Relaxed structures: I4/mmm Pt2Si(101) on P63mc InN(10-10)

3 cells of Pt2Si(101) on 2 of InN(10-10), with [13-1] along [1-21-3]; the film is strained by −0.8% and −3.1% in the plane and +2.6% along its normal. The learned potential PET-MAD placed the film on the substrate, for up to three pairs of terminations. DFT then relaxed up to 6 Å on each side of the interface, with the rest of the substrate held and the rest of the film rigid, and the same atoms of each slab alone.

The interface (32 In, 32 N, 24 Pt and 12 Si atoms), relaxed in r2SCAN+rVV10:
100
Lattice="3.5404 5.723 0 -3.5404 5.723 0 0 0 50.4" pbc="T T F"
N -1.771 3.538 7.148
N 1.769 3.538 7.148
In -1.772 5.551 7.436
In 1.768 5.551 7.436
In 0 2.881 8.079
In 0 8.604 8.079
N -0.002 0.724 8.162
N -0.002 6.447 8.162
N -0.001 3.559 10.196
N -0.001 9.282 10.196
In -0.001 5.714 10.264
In -0.001 11.437 10.264
In -1.771 2.888 11.213
In 1.77 2.888 11.213
N -1.772 6.438 11.224
N 1.769 6.438 11.224
N -1.77 3.566 13.269
N 1.77 3.566 13.269
In -1.77 5.734 13.269
In 1.77 5.734 13.269
N 0 0.705 14.291
In 0 2.872 14.291
N 0 6.428 14.291
In 0 8.595 14.291
In 0 0.011 16.335
N 0 3.566 16.335
In 0 5.734 16.335
N 0 9.289 16.335
In -1.77 2.872 17.357
In 1.77 2.872 17.357
N -1.77 6.428 17.357
N 1.77 6.428 17.357
N -1.77 3.566 19.401
N 1.77 3.566 19.401
In -1.77 5.734 19.401
In 1.77 5.734 19.401
N 0 0.705 20.423
In 0 2.872 20.423
N 0 6.428 20.423
In 0 8.595 20.423
In 0 0.011 22.467
N 0 3.566 22.467
In 0 5.734 22.467
N 0 9.289 22.467
In -1.77 2.872 23.489
In 1.77 2.872 23.489
N -1.77 6.428 23.489
N 1.77 6.428 23.489
N -1.767 3.566 25.539
N 1.762 3.564 25.534
In -1.772 5.732 25.531
In 1.8 5.73 25.516
In -0.003 2.844 26.548
N 0.019 6.455 26.476
N 0.009 0.681 26.601
In -0.005 8.616 26.555
In 0.129 5.715 28.466
N -0.002 3.561 28.59
N -0.032 9.319 28.606
In 0.008 0.031 28.687
N -1.626 6.424 29.494
In 1.756 2.93 29.642
N 1.765 6.503 29.605
In -1.79 2.948 29.67
Si -1.281 6.08 31.176
Pt 1.091 6.046 31.641
Pt -2.392 4.204 31.997
Pt 1.146 2.197 32.154
Si 2.3 4.165 32.544
Si -1.252 2.262 32.617
Pt -0.132 0.321 33.483
Pt -0.057 4.311 33.461
Pt -0.028 7.872 33.465
Pt -1.286 2.291 35.083
Pt 2.237 4.133 35.07
Pt -1.34 6.087 35.078
Si -0.114 0.346 35.915
Si -0.109 4.2 35.898
Si -0.106 7.967 35.901
Pt 1.088 2.263 36.768
Pt -2.453 4.171 36.768
Pt 1.088 6.079 36.768
Pt -0.017 0.355 38.42
Pt -0.017 4.171 38.42
Pt -0.017 7.986 38.42
Si 1.206 2.263 39.263
Si -2.335 4.171 39.263
Si 1.206 6.079 39.263
Pt -1.104 2.263 40.122
Pt 2.436 4.17 40.122
Pt -1.104 6.078 40.122
Pt 1.238 2.263 41.719
Pt -2.303 4.17 41.719
Pt 1.238 6.078 41.719
Si -1.15 2.264 42.687
Si 2.39 4.172 42.687
Si -1.15 6.08 42.687
Pt 0.06 0.356 43.272
Pt 0.06 4.171 43.272
Pt 0.06 7.986 43.272

The strained slab of I4/mmm Pt2Si(101) alone (24 Pt and 12 Si atoms), relaxed in r2SCAN+rVV10:
36
Lattice="3.5404 5.723 0 -3.5404 5.723 0 0 0 25.6" pbc="T T F"
Pt 1.054 2.273 7.12
Pt -2.486 4.181 7.12
Pt 1.054 6.088 7.12
Si -1.277 2.273 7.731
Si 2.263 4.181 7.731
Si -1.277 6.089 7.731
Pt -0.115 0.366 8.659
Pt -0.115 4.181 8.659
Pt -0.115 7.996 8.659
Pt -1.308 2.273 10.27
Pt 2.232 4.181 10.269
Pt -1.308 6.089 10.27
Si -0.091 0.365 11.135
Si -0.091 4.181 11.135
Si -0.091 7.996 11.135
Pt 1.134 2.273 11.978
Pt -2.407 4.181 11.978
Pt 1.134 6.088 11.978
Pt 0.029 0.365 13.63
Pt 0.029 4.181 13.63
Pt 0.029 7.996 13.63
Si 1.252 2.273 14.473
Si -2.289 4.181 14.473
Si 1.252 6.089 14.473
Pt -1.058 2.272 15.332
Pt 2.482 4.18 15.332
Pt -1.058 6.088 15.332
Pt 1.284 2.273 16.929
Pt -2.257 4.18 16.929
Pt 1.284 6.088 16.929
Si -1.104 2.274 17.897
Si 2.436 4.182 17.897
Si -1.104 6.09 17.897
Pt 0.106 0.366 18.482
Pt 0.106 4.181 18.482
Pt 0.106 7.996 18.482
